Relaxed structures from a DFT study of F on O's site next to a vacancy of O in SiO2 (P3221)

They can include metastable forms and reference structures, such as a clean host or a free molecule. Learned potentials proposed many of the starting structures, and made any amorphous part.

A periodic cell (FO94Si48, charge +1), relaxed in HSE06:
143
Lattice="-12.4556 4.3147 0 -2.4911 -12.9442 0 7.4733 4.3147 10.9336" pbc="T T T"
Si -6.158 -10.714 0.035
Si -3.67 -6.315 0.047
Si -1.168 -2.092 0.029
O -4.738 -10.433 0.743
O -12.234 -6.106 0.671
O -7.235 -6.134 0.692
O -9.705 -1.777 0.702
O -4.729 -1.753 0.665
O -7.234 2.535 0.679
O -2.252 -6.06 0.829
O -12.225 2.347 0.83
O -2.246 -11.179 1.134
O -9.739 -6.836 1.093
O -4.736 -6.81 1.141
O -12.173 -2.479 1.137
O -7.208 -2.455 1.1
O -2.276 -2.516 1.119
O -9.696 1.718 1.118
O -4.748 1.809 1.152
Si -3.663 -10.898 1.846
Si -1.148 -6.664 1.789
Si -11.163 -6.562 1.788
Si -6.18 -6.573 1.825
Si -8.628 -2.244 1.813
Si -3.705 -2.237 1.804
Si -6.187 2.079 1.816
Si -11.079 1.975 1.893
O -11.649 -7.913 2.518
O -6.633 -7.946 2.529
O -9.092 -3.635 2.482
O -4.21 -3.592 2.518
O -6.696 0.72 2.515
O -1.591 -7.918 2.635
O -1.644 0.695 2.577
O -11.434 0.591 2.722
O -3.505 -9.712 2.931
O -11.032 -5.375 2.878
O -6.086 -5.397 2.924
O -3.578 -1.075 2.909
O -6.075 3.245 2.922
F -0.895 -5.455 2.987
O 1.504 -1.155 2.975
O -8.537 -1.11 2.96
Si -7.572 -8.654 3.635
Si -10.058 -4.307 3.583
Si -5.157 -4.289 3.627
Si -7.597 0.014 3.643
Si -2.598 -8.643 3.702
Si -2.554 -0.085 3.653
Si -10.046 4.315 3.654
Si 0.329 -4.455 3.964
O -10.976 -3.133 4.234
O -6.096 -3.198 4.347
O -8.464 -7.539 4.376
O -3.524 -7.508 4.355
O -8.564 1.09 4.363
O 1.458 1.083 4.374
O -3.421 0.957 4.512
O -1.57 -0.97 4.58
O -9.187 -5.019 4.732
O -4.211 -4.997 4.725
O -0.707 -3.505 4.711
O -6.633 -0.657 4.746
O -4.14 3.512 4.686
O -1.674 -9.343 4.809
O -9.081 3.643 4.757
Si 1.274 -6.277 5.317
Si -8.668 -6.364 5.457
Si -3.744 -6.348 5.46
Si -6.216 -2.038 5.463
Si -3.64 2.215 5.494
Si 1.313 2.229 5.501
Si -8.65 2.266 5.47
Si -1.119 -2.156 5.555
O -9.828 -1.666 6.14
O -7.277 -6.036 6.196
O -2.355 -6.027 6.2
O -4.802 -1.837 6.202
O -7.227 2.481 6.182
O 2.722 2.518 6.221
O -2.237 2.576 6.198
O 0.199 -1.694 6.347
O 0.125 -6.69 6.36
O -4.817 -6.846 6.545
O -7.345 -2.446 6.54
O -2.299 -2.567 6.558
O 2.696 -2.489 6.557
O -4.723 1.801 6.614
O 0.233 1.754 6.596
O -7.244 6.092 6.56
Si -1.229 -6.522 7.233
Si -6.215 -6.561 7.288
Si -3.708 -2.288 7.294
Si -8.751 -2.163 7.268
Si -6.156 2.037 7.302
Si 3.817 2.048 7.309
Si -1.179 2.069 7.303
Si 1.33 -2.23 7.369
O -1.648 -7.916 7.922
O 3.236 -7.842 7.988
O -4.166 -3.648 8.022
O 0.857 -3.633 8.005
O -6.629 0.67 8.011
O -1.701 0.713 7.993
O 3.345 0.68 8.018
O -4.217 5.007 7.964
O -6.047 -5.44 8.431
O -1.014 -5.422 8.382
O 3.855 -5.321 8.386
O -3.544 -1.116 8.389
O -6.053 3.187 8.43
O -1.016 3.224 8.413
O 3.994 3.191 8.432
O 1.526 -1.142 8.531
Si 2.424 -8.638 9.14
Si -5.122 -4.326 9.13
Si -0.082 -4.337 9.117
Si -7.605 0.028 9.12
Si -2.606 -0.022 9.102
Si -5.108 4.3 9.102
Si -0.081 4.355 9.071
Si 2.424 0.03 9.167
O -6.074 -3.21 9.795
O -1.035 -3.248 9.816
O 3.995 -3.124 9.846
O -3.545 1.061 9.849
O 1.449 1.14 9.802
O -6.035 5.379 9.85
O -1.027 5.462 9.76
O 1.463 -7.599 9.905
O 0.849 -5.052 10.218
O -1.65 -0.72 10.194
O -4.139 3.608 10.199
O 5.917 3.604 10.21
O 0.859 3.682 10.194
O -4.223 -5.005 10.284
O -6.72 -0.704 10.253
O 3.366 -0.604 10.321
Si -6.195 -2.072 10.927
Si -1.182 -2.079 10.917
Si -3.632 2.263 10.907
Si 1.321 2.314 10.902
Si -1.186 6.567 10.925

A periodic cell (FO94Si48, net moment 1 μB), relaxed in HSE06:
143
Lattice="-12.4556 4.3147 0 -2.4911 -12.9442 0 7.4733 4.3147 10.9336" pbc="T T T"
Si -6.164 -10.714 0.016
Si -11.146 -2.055 0.026
Si -1.171 -2.102 0.031
Si -6.157 -1.982 0.003
O -4.758 -10.434 0.75
O -2.244 -6.177 0.7
O -12.251 -6.099 0.662
O -7.251 -6.12 0.708
O -9.733 -1.779 0.739
O -4.744 -1.717 0.717
O -7.242 2.537 0.684
O -12.223 2.34 0.809
O -2.267 -11.156 1.131
O -9.756 -6.829 1.063
O -4.755 -6.831 1.107
O -12.209 -2.53 1.148
O -2.291 -2.513 1.109
O -7.228 -2.434 1.118
O -9.701 1.717 1.092
O -4.763 1.797 1.122
Si -1.206 -6.704 1.799
Si -6.18 -6.583 1.816
Si -11.171 -6.546 1.775
Si -3.704 -2.25 1.823
Si -8.648 -2.231 1.841
Si -6.19 2.074 1.811
Si -3.69 -10.928 1.85
Si -11.087 1.951 1.887
O -1.681 -8.081 2.469
O -6.638 -7.957 2.52
O -11.64 -7.898 2.509
O -9.079 -3.626 2.521
O -4.22 -3.622 2.489
O -1.666 0.63 2.523
O -6.691 0.721 2.527
O -11.433 0.603 2.726
O -11.025 -5.365 2.864
O -6.074 -5.425 2.931
O 1.508 -1.132 2.929
O -6.065 3.237 2.919
O -3.571 -9.805 3.004
F -1.15 -5.631 2.959
O -8.54 -1.091 2.982
O -3.567 -1.131 2.971
Si -7.578 -8.648 3.634
Si -10.081 -4.288 3.601
Si -5.136 -4.314 3.622
Si -10.043 4.315 3.631
Si -2.609 -8.687 3.65
Si -2.551 -0.093 3.662
Si -7.583 0.014 3.667
O -11.009 -3.131 4.235
O -3.503 -7.526 4.315
Si 0.815 -4.023 4.337
O -6.066 -3.216 4.344
O -8.48 -7.529 4.357
O -8.517 1.092 4.418
O 1.465 1.078 4.364
O -3.425 0.999 4.457
O -9.214 -5.022 4.748
O -4.193 -5.016 4.72
O -0.68 -3.443 4.735
O -1.568 -0.898 4.65
O -6.61 -0.68 4.747
O -4.159 3.535 4.709
O -9.075 3.641 4.731
O -1.661 -9.345 4.773
Si 1.28 -6.217 5.286
Si -3.724 -6.38 5.432
Si -8.687 -6.37 5.458
Si -6.182 -2.059 5.462
Si -3.642 2.222 5.482
Si 1.314 2.234 5.48
Si -8.628 2.296 5.493
Si -1.089 -2.122 5.579
O -9.775 -1.76 6.111
O -7.296 -6.062 6.205
O -2.365 -6.071 6.218
O -4.763 -1.834 6.186
O -7.186 2.537 6.167
O 2.717 2.521 6.216
O -2.243 2.58 6.193
O 0.164 -6.662 6.38
O 0.223 -1.622 6.379
O -4.831 -6.879 6.492
O -7.288 -2.488 6.553
O -2.261 -2.521 6.608
O -4.715 1.775 6.601
O 0.23 1.764 6.573
O -7.261 6.067 6.556
O 2.769 -2.386 6.654
Si -1.196 -6.512 7.223
Si -8.721 -2.222 7.244
Si -6.203 -6.572 7.274
Si -3.684 -2.255 7.305
Si -6.144 2.043 7.293
Si 3.803 2.042 7.307
Si -1.172 2.088 7.293
Si 1.346 -2.193 7.386
O -1.587 -7.905 7.948
O 3.284 -7.896 7.987
O -4.153 -3.604 8.044
O 0.877 -3.612 7.995
O -6.66 0.682 7.984
O -1.692 0.744 8.005
O 3.312 0.682 8.017
O -4.189 5.013 7.997
O -6.009 -5.426 8.39
O -1.02 -5.39 8.365
O 3.865 -5.37 8.355
O -3.558 -1.068 8.391
O -6.017 3.181 8.427
O 3.993 3.181 8.433
O -0.989 3.255 8.386
O 1.482 -1.125 8.581
Si 2.435 -8.651 9.133
Si -5.116 -4.309 9.125
Si -0.072 -4.319 9.095
Si -7.634 0.015 9.084
Si -2.609 0.014 9.11
Si -5.096 4.3 9.124
Si -0.054 4.373 9.066
Si 2.413 0.034 9.187
O -1.01 5.483 9.739
O -6.089 -3.218 9.804
O -1.016 -3.226 9.806
O 3.902 -3.169 9.777
O 1.467 1.157 9.844
O -6.05 5.38 9.836
O 1.479 -7.591 9.879
O -3.542 1.093 9.857
O 0.846 -5.051 10.202
O -6.736 -0.704 10.217
O -1.65 -0.701 10.189
O -4.152 3.617 10.241
O 5.91 3.597 10.219
O 0.853 3.692 10.212
O -4.217 -4.994 10.276
O 3.371 -0.624 10.307
Si -6.214 -2.058 10.919
Si -1.184 -2.063 10.907
Si 3.792 -2.047 10.932
Si -1.19 6.574 10.915

A periodic cell (FO94Si48, charge -1), relaxed in HSE06:
143
Lattice="-12.4556 4.3147 0 -2.4911 -12.9442 0 7.4733 4.3147 10.9336" pbc="T T T"
Si -8.65 -6.371 0.014
Si -11.173 -2.025 0.025
Si -8.7 2.228 0.028
Si -3.637 -6.321 0.056
O -12.197 2.481 0.631
O -4.831 -10.35 0.698
O -12.265 -6.063 0.685
O -4.768 -1.813 0.725
O -7.275 2.561 0.703
O -7.273 -6.1 0.816
O -9.766 -1.762 0.76
O -2.287 -6.004 0.867
O -2.321 -11.029 1.095
O -9.784 -6.867 1.05
O -4.767 -6.872 1.07
O -12.275 -2.492 1.088
O -2.269 -2.472 1.066
O -7.273 -2.449 1.071
O -9.734 1.707 1.14
O -4.791 1.808 1.114
Si -3.74 -10.784 1.815
Si -11.192 -6.571 1.782
Si -8.676 -2.244 1.835
Si -3.671 -2.247 1.822
Si -11.198 1.949 1.796
Si -6.211 2.081 1.812
Si -6.137 -6.586 1.859
Si -1.158 -6.486 1.946
O 0.693 -3.726 2.405
O -6.626 -7.961 2.543
O -11.718 -7.925 2.472
O -1.671 -7.913 2.534
O -9.116 -3.632 2.527
O -6.722 0.717 2.485
O -1.68 0.779 2.523
O -4.118 -3.583 2.606
O -3.603 -9.627 2.935
O -10.997 -5.432 2.902
O 1.393 -1.152 2.858
O -3.54 -1.047 2.884
O -6.049 3.221 2.939
O -5.873 -5.483 3.008
O -8.53 -1.118 2.981
O -0.897 -5.462 3.127
Si -7.573 -8.651 3.649
Si -10.089 -4.314 3.63
Si -7.523 -0.052 3.65
Si -2.548 -0.022 3.623
Si -10.097 4.22 3.576
Si -2.549 -8.634 3.666
Si -4.945 -4.38 3.744
Si 0.232 -4.366 3.892
O -11.039 -3.222 4.305
O -8.495 -7.542 4.358
O 1.438 0.929 4.409
O -3.462 1.029 4.432
O -5.937 -3.39 4.54
O -1.588 -9.475 4.644
O -3.342 -7.564 4.568
O -0.979 -3.447 4.6
O -6.44 -0.817 4.558
O -1.58 -0.832 4.614
O -8.351 0.963 4.561
O -9.072 3.498 4.584
O -9.162 -5.03 4.748
F 1.439 -3.448 4.651
O -4.142 3.566 4.736
O -3.924 -5.046 4.811
Si 1.062 -6.206 5.203
Si 1.33 2.152 5.446
Si -8.646 -6.375 5.46
Si -6.214 -2.112 5.481
Si -1.167 -2.132 5.492
Si -8.623 2.247 5.485
Si -3.647 2.23 5.483
Si -3.468 -6.363 5.657
O -7.214 -6.103 6.15
O -0.166 -6.677 6.2
O 2.376 -5.997 6.191
O 2.751 2.428 6.152
O -2.245 2.542 6.207
O -7.211 2.64 6.177
O 0.153 -1.693 6.319
O -7.52 -2.382 6.382
O -4.925 -1.809 6.392
O -2.36 -2.445 6.549
O -4.7 -6.77 6.645
O -4.741 1.785 6.577
O 0.243 1.783 6.579
O -7.203 6.088 6.59
O 2.77 -2.354 6.66
Si -1.497 -6.435 7.071
Si -8.897 -2.12 7.188
Si -6.156 -6.543 7.286
Si 1.305 -2.208 7.316
Si 3.819 2.02 7.285
Si -6.165 2.085 7.266
Si -1.165 2.062 7.304
Si -3.721 -2.241 7.366
O -1.744 -7.802 7.94
O -6.702 0.711 7.906
O 3.202 -7.817 7.953
O 0.849 -3.615 7.966
O -1.666 0.711 8.02
O 3.339 0.671 8.023
O -4.157 5.034 7.984
O -4.124 -3.624 8.095
O -1.217 -5.24 8.159
O 3.809 -5.294 8.32
O -6.077 -5.372 8.391
O -5.99 3.188 8.423
O -1.005 3.224 8.405
O 3.936 3.209 8.366
O -3.531 -1.09 8.479
O 1.444 -1.113 8.503
Si -0.182 -4.311 8.992
Si -7.63 0.045 9.043
Si 2.378 -8.627 9.073
Si -5.077 4.321 9.103
Si -0.09 4.366 9.078
Si -5.13 -4.316 9.152
Si -2.583 0.02 9.154
Si 2.393 0.007 9.154
O -6.078 -3.223 9.847
O -1.005 -3.181 9.803
O 4.022 -3.122 9.835
O 1.441 1.134 9.804
O -6.065 5.388 9.787
O -1.057 5.406 9.833
O 1.424 -7.624 9.887
O -3.517 1.125 9.854
O 0.681 -5.142 10.074
O -6.682 -0.708 10.106
O 5.87 3.609 10.12
O -4.123 3.654 10.213
O 0.892 3.673 10.163
O -4.246 -5.047 10.277
O -1.629 -0.669 10.258
O 3.325 -0.636 10.302
Si 1.243 -6.396 10.905
Si -6.212 -2.017 10.907
Si 1.3 2.299 10.908
Si 6.295 2.252 10.885

A periodic cell (FO94Si48, charge +1), relaxed in DD-r2SCAN (41.7% exact exchange):
143
Lattice="-12.2604 4.2471 0 -2.4521 -12.7414 0 7.3562 4.2471 10.7833" pbc="T T T"
Si -6.061 -10.507 0.02
Si -3.608 -6.184 0.043
Si -1.15 -2.029 0.026
O -12.003 -6.002 0.632
O -7.087 -6.027 0.64
O -4.616 -1.727 0.607
O -7.077 2.51 0.624
O -4.626 -10.252 0.677
O -9.515 -1.747 0.654
O -2.18 -5.951 0.781
O -11.996 2.322 0.771
O -2.176 -10.997 1.144
O -9.548 -6.737 1.107
O -2.204 -2.478 1.143
O -7.056 -2.414 1.124
O -9.5 1.712 1.136
O -4.628 -6.695 1.157
O -11.945 -2.454 1.152
O -4.633 1.786 1.164
Si -3.608 -10.747 1.804
Si -1.123 -6.578 1.757
Si -10.98 -6.488 1.765
Si -6.084 -6.49 1.794
Si -8.489 -2.228 1.789
Si -3.651 -2.229 1.771
Si -6.084 2.026 1.782
Si -10.902 1.929 1.863
O -6.566 -7.864 2.446
O -11.498 -7.838 2.442
O -8.98 -3.613 2.417
O -4.182 -3.585 2.435
O -6.623 0.667 2.425
O -1.666 0.639 2.472
O -1.61 -7.824 2.565
O -11.276 0.538 2.636
O -3.491 -9.607 2.925
O -6.031 -5.356 2.922
O -10.878 -5.343 2.883
O -3.57 -1.106 2.904
O -6.008 3.144 2.923
F -0.897 -5.402 2.971
O 1.441 -1.175 2.976
O -8.438 -1.124 2.952
Si -9.927 -4.245 3.541
Si -7.491 -8.513 3.582
Si -2.605 -8.508 3.65
Si -5.115 -4.223 3.573
Si -2.562 -0.077 3.587
Si -7.509 0.02 3.584
Si -9.928 4.249 3.603
Si 0.291 -4.393 3.89
O -10.841 -3.066 4.151
O -6.033 -3.104 4.245
O -8.379 -7.375 4.262
O -3.526 -7.359 4.256
O -8.454 1.123 4.261
O 1.397 1.113 4.27
O -3.418 1.007 4.379
O -0.729 -3.412 4.589
O -1.585 -0.894 4.559
O -9.055 -4.892 4.71
O -4.18 -4.877 4.696
O -6.554 -0.598 4.706
O -4.106 3.526 4.674
O -8.976 3.632 4.734
O -1.685 -9.151 4.779
Si 1.267 -6.16 5.245
Si -8.518 -6.243 5.38
Si -3.677 -6.226 5.382
Si -6.102 -1.975 5.38
Si -3.576 2.215 5.412
Si 1.3 2.223 5.421
Si -8.498 2.26 5.394
Si -1.087 -2.092 5.47
O -2.252 -5.938 6.037
O -9.616 -1.636 6.008
O -7.102 -5.961 6.06
O -4.667 -1.796 6.057
O -7.059 2.458 6.05
O -2.15 2.53 6.061
O 2.729 2.486 6.081
O 0.262 -1.659 6.198
O 0.188 -6.585 6.34
O -4.675 -6.725 6.519
O -2.205 -2.515 6.52
O 2.719 -2.454 6.519
O -7.171 -2.398 6.494
O -7.078 6 6.512
O 0.282 1.733 6.551
O -4.599 1.777 6.563
Si -1.2 -6.438 7.128
Si -6.101 -6.479 7.193
Si -3.639 -2.266 7.187
Si -8.597 -2.146 7.163
Si -6.046 1.992 7.198
Si -1.15 2.016 7.199
Si 3.766 2.001 7.202
Si 1.326 -2.213 7.261
O -1.664 -7.823 7.776
O 3.17 -7.758 7.833
O 0.806 -3.611 7.838
O -1.7 0.658 7.836
O -4.165 4.89 7.827
O -4.138 -3.626 7.858
O -6.555 0.63 7.86
O 3.256 0.639 7.866
O -1.05 -5.364 8.295
O 3.767 -5.273 8.307
O -3.528 -1.132 8.311
O -5.983 3.105 8.349
O -1.042 3.138 8.332
O 3.896 3.113 8.344
O -5.996 -5.383 8.352
O 1.469 -1.161 8.447
Si -0.122 4.291 8.943
Si 2.351 -8.492 9.004
Si -0.125 -4.256 8.976
Si -5.075 -4.249 8.995
Si -7.515 0.037 8.993
Si -2.603 -0.011 8.971
Si 2.348 0.035 9.034
Si -5.06 4.243 8.981
O -6.004 -3.108 9.619
O -1.056 -3.133 9.623
O 1.384 1.158 9.629
O -1.051 5.417 9.594
O 1.402 -7.419 9.708
O 3.902 -3.03 9.674
O -3.525 1.105 9.658
O -5.98 5.348 9.668
O 0.793 -4.913 10.106
O -1.667 -0.651 10.098
O -6.632 -0.638 10.148
O -4.114 3.606 10.113
O 5.783 3.599 10.107
O 0.811 3.666 10.084
O -4.178 -4.877 10.162
O 3.284 -0.547 10.204
Si 1.3 2.301 10.747
Si -6.088 -2.007 10.773
Si -1.163 -2.013 10.76
Si -3.572 2.256 10.756
Si -1.16 6.5 10.769

A periodic cell (FO94Si48, net moment 1 μB), relaxed in DD-r2SCAN (41.7% exact exchange):
143
Lattice="-12.2604 4.2471 0 -2.4521 -12.7414 0 7.3562 4.2471 10.7833" pbc="T T T"
Si -6.056 -10.512 0.006
Si -3.61 -6.235 0.011
Si -10.968 -1.999 0.03
Si -1.152 -2.05 0.03
Si -6.059 -1.941 0
O -12.017 -6.002 0.621
O -7.079 2.5 0.631
O -4.634 -10.261 0.689
O -2.167 -6.065 0.678
O -7.097 -6.018 0.657
O -9.539 -1.75 0.689
O -4.628 -1.707 0.658
O -11.992 2.302 0.752
O -9.56 -6.737 1.085
O -4.641 -6.721 1.133
O -2.215 -2.488 1.138
O -7.074 -2.405 1.145
O -9.501 1.707 1.119
O -4.638 1.773 1.139
O -2.189 -10.988 1.15
O -11.976 -2.497 1.175
Si -3.624 -10.776 1.817
Si -1.171 -6.61 1.79
Si -10.987 -6.478 1.751
Si -6.081 -6.502 1.791
Si -8.508 -2.219 1.818
Si -3.645 -2.248 1.794
Si -6.08 2.013 1.779
Si -10.908 1.899 1.859
O -1.677 -7.979 2.422
O -6.572 -7.875 2.442
O -11.491 -7.832 2.43
O -4.189 -3.611 2.424
O -1.678 0.586 2.444
O -6.604 0.654 2.435
O -8.975 -3.608 2.454
O -11.269 0.546 2.655
O -6.019 -5.383 2.932
O -10.875 -5.343 2.873
O 1.44 -1.157 2.933
O -5.998 3.129 2.921
O -3.541 -9.685 2.988
F -1.144 -5.569 2.961
O -3.552 -1.153 2.955
O -8.436 -1.11 2.975
Si -7.496 -8.518 3.583
Si -2.605 -8.549 3.604
Si -9.951 -4.236 3.559
Si -5.098 -4.249 3.577
Si -2.556 -0.09 3.603
Si -7.488 0.016 3.605
Si -9.927 4.246 3.581
O -3.498 -7.376 4.218
O -10.876 -3.08 4.159
O -8.393 -7.382 4.255
Si 0.782 -3.975 4.258
O -6.01 -3.126 4.251
O -3.422 1.026 4.344
O -8.395 1.133 4.299
O 1.402 1.108 4.258
O -0.684 -3.361 4.642
O -1.584 -0.842 4.622
O -9.077 -4.907 4.721
O -4.169 -4.901 4.702
O -6.532 -0.624 4.714
O -4.118 3.532 4.688
O -8.973 3.632 4.711
O -1.675 -9.157 4.753
Si 1.269 -6.12 5.219
Si -8.537 -6.257 5.383
Si -3.657 -6.261 5.36
Si -6.073 -1.998 5.387
Si -3.581 2.211 5.405
Si 1.298 2.221 5.405
Si -8.483 2.285 5.412
Si -1.062 -2.062 5.506
O -9.569 -1.743 5.981
O -7.121 -5.99 6.07
O -2.265 -5.979 6.068
O -4.635 -1.796 6.05
O -7.036 2.507 6.05
O -2.162 2.527 6.065
O 2.72 2.477 6.083
O 0.269 -1.576 6.256
O 0.221 -6.568 6.359
O -4.69 -6.774 6.47
O -7.119 -2.437 6.514
O 0.273 1.732 6.53
O -7.096 5.974 6.512
O -2.177 -2.475 6.573
O 2.768 -2.37 6.587
O -4.603 1.752 6.55
Si -1.169 -6.437 7.127
Si -8.571 -2.208 7.146
Si -6.091 -6.503 7.182
Si -3.622 -2.241 7.204
Si -6.044 1.991 7.195
Si -1.148 2.022 7.194
Si 3.752 1.989 7.206
Si 1.339 -2.181 7.279
O -1.607 -7.824 7.804
O 3.22 -7.818 7.841
O 0.825 -3.595 7.83
O -6.589 0.632 7.834
O -4.13 -3.596 7.878
O 3.232 0.635 7.875
O -1.701 0.678 7.852
O -4.148 4.88 7.854
O -5.959 -5.389 8.322
O -1.045 -5.347 8.29
O 3.765 -5.32 8.279
O -3.547 -1.098 8.324
O 3.894 3.1 8.348
O -1.016 3.154 8.314
O -5.958 3.087 8.357
O 1.45 -1.16 8.5
Si -0.095 4.296 8.944
Si 2.364 -8.512 9.004
Si -5.069 -4.248 8.995
Si -0.109 -4.246 8.962
Si -7.545 0.015 8.962
Si -2.611 0.013 8.986
Si -5.053 4.231 9.003
Si 2.348 0.028 9.063
O -6.019 -3.135 9.637
O -1.034 -3.124 9.62
O 3.824 -3.078 9.623
O -1.033 5.423 9.58
O 1.423 -7.417 9.689
O -3.525 1.126 9.678
O 1.402 1.16 9.673
O -5.993 5.34 9.657
O 0.804 -4.915 10.094
O -6.65 -0.657 10.109
O -1.666 -0.643 10.097
O 5.776 3.582 10.121
O 0.809 3.664 10.104
O -4.165 -4.878 10.156
O 3.301 -0.571 10.202
O -4.126 3.607 10.152
Si -6.106 -2.008 10.77
Si -1.161 -2.006 10.756
Si -1.159 6.496 10.764

A periodic cell (FO94Si48, charge -1), relaxed in DD-r2SCAN (41.7% exact exchange):
143
Lattice="-12.2604 4.2471 0 -2.4521 -12.7414 0 7.3562 4.2471 10.7833" pbc="T T T"
Si -8.487 -6.249 0.01
Si -10.97 -1.973 0.031
Si -8.541 2.212 0.028
Si -3.552 -6.207 0.061
O -4.685 -10.184 0.64
O -12.015 -5.989 0.629
O -11.944 2.42 0.588
O -7.095 2.517 0.638
O -4.63 -1.801 0.659
O -9.538 -1.729 0.693
O -7.094 -6.003 0.761
O -2.175 -5.919 0.806
O -2.225 -10.881 1.121
O -9.567 -6.772 1.073
O -4.623 -6.764 1.116
O -11.998 -2.451 1.144
O -7.093 -2.434 1.107
O -2.168 -2.437 1.104
O -4.644 1.789 1.13
O -9.515 1.696 1.179
Si -3.657 -10.644 1.788
Si -10.991 -6.507 1.75
Si -6.02 -6.509 1.84
Si -8.515 -2.235 1.808
Si -3.594 -2.25 1.793
Si -10.993 1.9 1.781
Si -6.083 2.018 1.771
Si -1.109 -6.4 1.928
O -11.537 -7.861 2.396
O 0.706 -3.706 2.364
O -6.61 0.642 2.374
O -1.689 0.724 2.446
O -6.546 -7.883 2.465
O -1.642 -7.819 2.479
O -9.006 -3.612 2.453
O -4.064 -3.594 2.52
O -3.548 -9.52 2.927
O -10.847 -5.402 2.893
O 1.341 -1.159 2.859
O -3.519 -1.087 2.885
O -5.976 3.113 2.932
O -5.814 -5.44 3.016
O -8.403 -1.141 2.973
O -0.913 -5.385 3.116
Si -9.979 4.18 3.529
Si -7.483 -8.523 3.594
Si -2.535 -8.48 3.619
Si -9.958 -4.259 3.575
Si -7.428 -0.026 3.575
Si -2.553 -0.021 3.571
Si -4.903 -4.303 3.69
Si 0.222 -4.293 3.847
O -8.396 -7.39 4.248
O -10.906 -3.164 4.212
O 1.367 1.021 4.257
O -3.462 1.06 4.317
O -3.344 -7.364 4.422
O -5.882 -3.251 4.388
O -8.254 1.067 4.363
O -0.966 -3.345 4.516
F 1.417 -3.37 4.596
O -1.6 -0.765 4.608
O -6.385 -0.702 4.573
O -9 3.544 4.619
O -1.612 -9.235 4.682
O -9.035 -4.916 4.712
O -4.106 3.558 4.717
O -3.92 -4.899 4.814
Si 1.055 -6.105 5.134
Si -8.504 -6.263 5.378
Si -1.126 -2.061 5.433
Si -6.097 -2.031 5.401
Si -3.589 2.216 5.408
Si 1.309 2.157 5.376
Si -8.486 2.253 5.399
Si -3.425 -6.237 5.575
O -7.066 -6.015 6.031
O 2.745 2.38 6.037
O 2.395 -5.915 6.061
O -2.164 2.485 6.076
O -7.058 2.591 6.057
O -0.125 -6.568 6.162
O -4.764 -1.778 6.236
O 0.215 -1.623 6.2
O -7.334 -2.348 6.357
O -2.244 -2.414 6.539
O 0.282 1.731 6.529
O -4.625 1.757 6.535
O -7.052 5.978 6.525
O -4.603 -6.697 6.583
O 2.776 -2.36 6.592
Si -1.478 -6.362 6.979
Si -8.739 -2.121 7.093
Si -6.062 -6.486 7.185
Si 1.308 -2.205 7.207
Si -6.066 2.021 7.171
Si -1.141 1.989 7.202
Si 3.77 1.951 7.186
Si -3.641 -2.238 7.271
O 3.14 -7.759 7.799
O -1.749 -7.738 7.798
O 0.792 -3.608 7.782
O -6.629 0.648 7.759
O -4.133 4.888 7.828
O -4.098 -3.623 7.931
O -1.679 0.642 7.868
O 3.268 0.601 7.879
O -1.239 -5.209 8.099
O -6.01 -5.359 8.32
O 3.715 -5.263 8.254
O -1.025 3.117 8.328
O 3.86 3.099 8.297
O 1.427 -1.172 8.435
O -3.513 -1.129 8.419
O -5.941 3.082 8.359
Si 2.324 -8.507 8.95
Si -0.205 -4.245 8.86
Si -7.54 0.034 8.924
Si -5.079 -4.268 9.021
Si -2.576 0.009 9.034
Si 2.341 -0.013 9.035
Si -5.035 4.237 8.982
Si -0.125 4.278 8.957
O -1.005 -3.084 9.62
O 1.393 1.127 9.634
O -5.997 5.335 9.62
O 1.385 -7.462 9.7
O -6.01 -3.149 9.666
O 3.931 -3.042 9.668
O -3.491 1.138 9.688
O -1.075 5.344 9.671
O 0.669 -5.006 9.966
O -6.596 -0.664 10.01
O 5.766 3.588 10.029
O -4.085 3.629 10.112
O 0.851 3.632 10.057
O -4.192 -4.934 10.167
O -1.622 -0.619 10.157
O 3.266 -0.592 10.207
Si 1.257 -6.266 10.744
Si 6.222 2.229 10.742
Si -6.096 -1.98 10.754
Si 1.3 2.263 10.757
